Relaxed point defects in Ca3Al3TaGe2O14 (P321)

Each is one defect in a periodic cell, named by the atoms that it adds and removes. Nearby atoms may have rearranged, and its site needn't be the most stable one. Unless it was free, the lattice is the bulk crystal's, which may come from another functional.

One interstitial H atom (Al9Ca9Ge6HO42Ta3, charge +1), loosely relaxed in r2SCAN:
70
Lattice="8.0898 0 -4.9586 -4.0449 7.0059 -4.9586 4.0449 7.0059 4.9586" pbc="T T T"
Al 5.05 5.263 -7.428
Al 1.956 7.021 -7.414
Al 5.049 8.724 -7.407
O 4.709 3.813 -6.47
O 6.523 9.055 -6.463
O 0.904 8.074 -6.441
O 2.763 6.082 -6.153
O 5.485 6.427 -6.179
O 3.843 8.626 -6.117
Ca 2.291 4.085 -4.954
Ca -0.69 6.914 -4.966
Ta 4.046 7.015 -4.952
Ca 7.456 7.077 -4.994
Ca 2.131 9.804 -4.959
Ca 6.317 2.908 -4.949
Ca 6.628 10.841 -4.914
Ta 8.033 13.965 -4.926
O 3.999 2.35 -4.003
O -0.034 9.298 -4.032
O 8.132 9.313 -4.004
O -2.647 7.6 -3.764
O 6.818 0.955 -3.711
O 3.846 5.446 -3.748
O 5.516 7.605 -3.741
O 2.79 7.959 -3.733
O 7.856 12.405 -3.725
O 0.642 3.196 -3.412
O -1.605 4.83 -3.418
O 0.918 5.945 -3.409
O 8.986 6.095 -3.447
O 4.856 10.262 -3.416
O 2.399 11.648 -3.434
O 4.824 13.092 -3.396
O 8.884 3.247 -3.346
O 6.47 4.666 -3.282
Ge 8.137 4.722 -2.753
Ge 4.026 11.664 -2.71
Ge -0.02 4.648 -2.626
Al 2.042 6.96 -2.488
Al 5.081 8.766 -2.482
Al 0.998 12.199 -2.498
Al 5.004 5.233 -2.428
Ge 3.957 2.321 -2.27
Ge 0.007 9.276 -2.302
Ge 8.109 9.352 -2.268
O 2.364 2.124 -1.513
O 4.571 3.792 -1.48
O 0.967 8.001 -1.536
O 9.053 8.07 -1.501
O 6.516 9.16 -1.501
O 0.598 10.761 -1.518
O -0.317 1.448 -1.259
O 2.814 6.017 -1.212
O 5.515 6.357 -1.165
O 3.878 8.562 -1.207
O 1.36 13.318 -1.181
O 10.68 5.997 -1.107
O 8.313 4.935 -0.973
O 4.007 11.669 -0.966
O -0.038 4.617 -0.889
H 9.202 5.447 -0.903
Ca 2.385 4.012 -0.016
Ta 4.036 6.997 -0.003
Ca 7.403 7.2 0.007
Ca 2.391 9.98 -0.025
O 5.489 7.561 1.241
O 2.809 8.003 1.186
O 3.769 5.463 1.27
Al 2.078 7.064 2.492
Al 4.978 8.717 2.473

One interstitial H atom (Al9Ca9Ge6HO42Ta3, charge -1), loosely relaxed in r2SCAN:
70
Lattice="8.0898 0 -4.9586 -4.0449 7.0059 -4.9586 4.0449 7.0059 4.9586" pbc="T T T"
Al 5.438 8.747 -7.571
Al 5.06 5.394 -7.536
Al 2.026 7.047 -7.381
O 4.739 3.865 -6.541
O 0.988 8.078 -6.37
O 6.676 9.04 -6.326
O 2.882 6.069 -6.198
O 4.086 8.52 -6.247
O 5.641 6.233 -6.044
Ca 6.365 2.98 -4.983
Ta 4.201 7.006 -5.009
Ca 7.542 7.171 -5.027
Ca 2.664 9.99 -5.044
Ca 6.474 10.911 -5.048
Ca 2.368 4.094 -4.95
Ca -0.769 6.925 -4.93
Ta 7.944 13.934 -4.949
O 4.069 2.349 -3.975
O 8.183 9.308 -4.019
O 6.734 0.939 -3.793
O 2.935 7.968 -3.783
O -1.081 9.036 -3.796
O 7.783 12.3 -3.814
O 3.847 5.461 -3.724
O 5.597 7.64 -3.739
O -1.579 4.773 -3.456
O 0.937 5.977 -3.456
O -2.797 7.192 -3.519
H 1.189 9.669 -3.533
O 0.729 3.191 -3.414
O 8.778 3.203 -3.397
O 8.918 6.015 -3.419
O 4.714 10.25 -3.445
O 2.448 11.848 -3.411
O 6.427 4.662 -3.32
O 4.887 13.092 -3.325
Ge 0.018 4.649 -2.682
Ge 8.068 4.647 -2.664
Al 2.113 6.983 -2.562
Ge 4.041 11.698 -2.647
Al 10.044 7.019 -2.49
Al 5.051 8.77 -2.498
Ge 0.107 9.339 -2.461
Al 0.984 12.235 -2.483
Al 5.002 5.218 -2.412
Ge 8.102 9.408 -2.292
Ge 4.063 2.323 -2.235
O 1.034 8.028 -1.613
O 6.486 9.272 -1.558
O 2.449 2.116 -1.542
O 9.001 8.076 -1.516
O 0.546 10.835 -1.494
O 4.66 3.781 -1.411
O 2.843 6.025 -1.251
O -0.202 1.54 -1.172
O 10.766 6.026 -1.218
O 5.53 6.379 -1.185
O 3.88 8.566 -1.189
O 1.369 13.405 -1.206
O 0.065 4.611 -0.949
O 8.131 4.683 -0.924
O 4.036 11.658 -0.914
Ca 2.268 4.018 -0.031
Ta 4.049 6.984 -0.002
Ca 7.468 7.026 0.02
Ca 2.271 9.92 -0.045
O 3.817 5.407 1.194
O 5.498 7.582 1.211
O 2.785 7.94 1.212
Al 5.045 8.713 2.494

One interstitial H atom (Al9Ca9Ge6HO42Ta3, atomic moments summing to 0.7 μB), loosely relaxed in r2SCAN:
70
Lattice="8.0898 0 -4.9586 -4.0449 7.0059 -4.9586 4.0449 7.0059 4.9586" pbc="T T T"
Al 5.03 8.736 -7.451
Al 5.033 5.251 -7.44
Al 1.972 7.071 -7.389
O 4.688 3.8 -6.472
O 6.484 9.084 -6.492
O 0.966 8.168 -6.423
O 2.747 6.084 -6.153
O 5.456 6.377 -6.149
O 3.833 8.602 -6.146
Ca 6.398 2.951 -4.96
Ca 2.304 4.083 -4.984
Ca -0.661 6.977 -5.005
Ta 4.026 7.049 -4.958
Ca 2.122 9.858 -4.994
Ca 7.444 6.855 -4.929
Ca 6.623 10.83 -4.93
Ta 8.07 13.984 -4.947
O 4.017 2.364 -4.026
O -0.055 9.307 -4.036
O 8.132 9.278 -3.999
O 2.752 8.008 -3.751
O 6.825 0.937 -3.737
O 3.708 5.535 -3.682
O -2.607 7.548 -3.734
O 5.481 7.637 -3.747
O 7.853 12.403 -3.746
O 6.401 4.905 -3.593
O 0.885 5.963 -3.46
O 0.677 3.185 -3.439
O 8.769 3.205 -3.408
O -1.634 4.756 -3.423
O 4.916 10.299 -3.351
O 2.408 11.627 -3.407
O 8.915 5.899 -3.33
O 4.746 13.187 -3.262
Ge -0.02 4.641 -2.694
Ge 4.03 11.681 -2.675
Ge 7.915 4.573 -2.528
Al 5.034 5.28 -2.529
Al 2.045 6.936 -2.526
Al 5.092 8.775 -2.454
Al 0.994 12.174 -2.479
Ge 3.997 2.374 -2.293
Ge -0.014 9.242 -2.303
Ge 8.128 9.317 -2.264
O 4.622 3.855 -1.556
O 0.932 7.953 -1.552
O 2.416 2.143 -1.524
O 9.092 8.039 -1.511
O 6.541 9.109 -1.481
O 0.596 10.727 -1.513
O -0.195 1.532 -1.188
O 2.74 6.038 -1.165
O 10.834 6.024 -1.189
O 5.502 6.365 -1.202
O 3.876 8.55 -1.198
O 1.414 13.318 -1.196
O -0.013 4.626 -0.96
O 4.005 11.634 -0.931
H 9.357 5.576 -0.807
O 8.504 5.046 -0.722
Ca 2.256 4.049 0.034
Ta 4.035 6.957 -0.012
Ca 7.417 7.178 0.015
Ca 2.356 9.918 -0.03
O 3.813 5.41 1.232
O 5.481 7.564 1.231
O 2.782 7.932 1.2
Al 1.994 6.95 2.433
Al 5.027 8.726 2.472
